Relaxed surfaces of LuCaTl2 (P4/mmm)

Miller indices refer to the conventional cell with roughly a = 5.3 Å, c = 3.8 Å. A slab's termination, or an adsorbate's site, needn't be the most stable one. Unless it was free, the lattice is the bulk crystal's, which may come from another functional.

A (100) slab (2 Ca, 2 Lu and 4 Tl atoms), relaxed in RPBE with the first 4 atoms held:
8
Lattice="3.8068 0 0 0 5.5208 0 0 0 23.5213" pbc="T T F"
Tl 1.903 0 10.38
Ca 0 2.76 10.38
Lu 0 0 13.141
Tl 1.903 2.76 13.141
Tl 1.903 2.76 7.296
Lu 0 0 7.739
Tl 1.903 0 15.904
Ca 0 2.76 15.986

A (100) slab (2 Ca, 2 Lu and 4 Tl atoms), relaxed in RPBE with the first 4 atoms held:
8
Lattice="3.8068 0 0 0 5.5208 0 0 0 23.5213" pbc="T T F"
Tl 1.903 2.76 6.046
Lu 0 0 6.489
Tl 1.903 0 9.13
Ca 0 2.76 9.13
Lu 0 0 11.803
Tl 1.903 2.76 11.982
Tl 1.903 0 14.621
Ca 0 2.76 14.773

A (100) slab with N added as an adsorbate (4 Ca, 4 Lu, 1 N and 8 Tl atoms), relaxed in RPBE with the first 8 atoms held:
17
Lattice="3.8068 5.5208 0 -3.8068 5.5208 0 0 0 23.5213" pbc="T T F"
Ca 0 2.76 6.285
Ca 0 8.281 6.285
Tl -1.903 5.521 6.368
Tl 1.903 5.521 6.368
Lu 0 0 9.13
Tl -1.903 2.76 9.13
Tl 1.903 2.76 9.13
Lu 0 5.521 9.13
Tl 1.903 5.462 11.794
Ca -0.018 2.719 11.93
Tl -1.903 5.491 11.913
Ca 0.018 8.24 11.93
Lu 0.171 5.404 14.663
Lu 3.636 5.404 14.663
Tl -1.903 7.978 14.687
Tl -1.903 2.886 15.42
N 1.903 6.096 15.518

A (100) slab with N added as an adsorbate (4 Ca, 4 Lu, 1 N and 8 Tl atoms), relaxed in RPBE with the first 8 atoms held:
17
Lattice="3.8068 5.5208 0 -3.8068 5.5208 0 0 0 23.5213" pbc="T T F"
Ca 0 2.76 6.285
Ca 0 8.281 6.285
Tl -1.903 5.521 6.368
Tl 1.903 5.521 6.368
Lu 0 0 9.13
Tl -1.903 2.76 9.13
Tl 1.903 2.76 9.13
Lu 0 5.521 9.13
Tl 1.903 5.521 11.832
Ca 0 2.76 11.928
Tl -1.903 5.521 11.857
Ca 0 8.281 11.928
Lu 0.126 5.521 14.655
Lu 3.681 5.521 14.655
Tl -1.903 2.873 14.943
Tl -1.903 8.169 14.943
N 1.903 5.521 15.626

A (100) slab (4 Ca, 4 Lu and 8 Tl atoms), relaxed in RPBE with the first 8 atoms held:
16
Lattice="3.8068 5.5208 0 -3.8068 5.5208 0 0 0 23.5213" pbc="T T F"
Ca 0 2.76 6.285
Ca 0 8.281 6.285
Tl -1.903 5.521 6.368
Tl 1.903 5.521 6.368
Lu 0 0 9.13
Tl -1.903 2.76 9.13
Tl 1.903 2.76 9.13
Lu 0 5.521 9.13
Tl -1.903 5.515 11.849
Ca 0 2.752 11.912
Tl 1.903 5.515 11.851
Ca 0 8.273 11.912
Lu -0.002 5.507 14.513
Lu 0.002 11.028 14.513
Tl -1.903 8.267 14.983
Tl 1.903 8.263 14.992
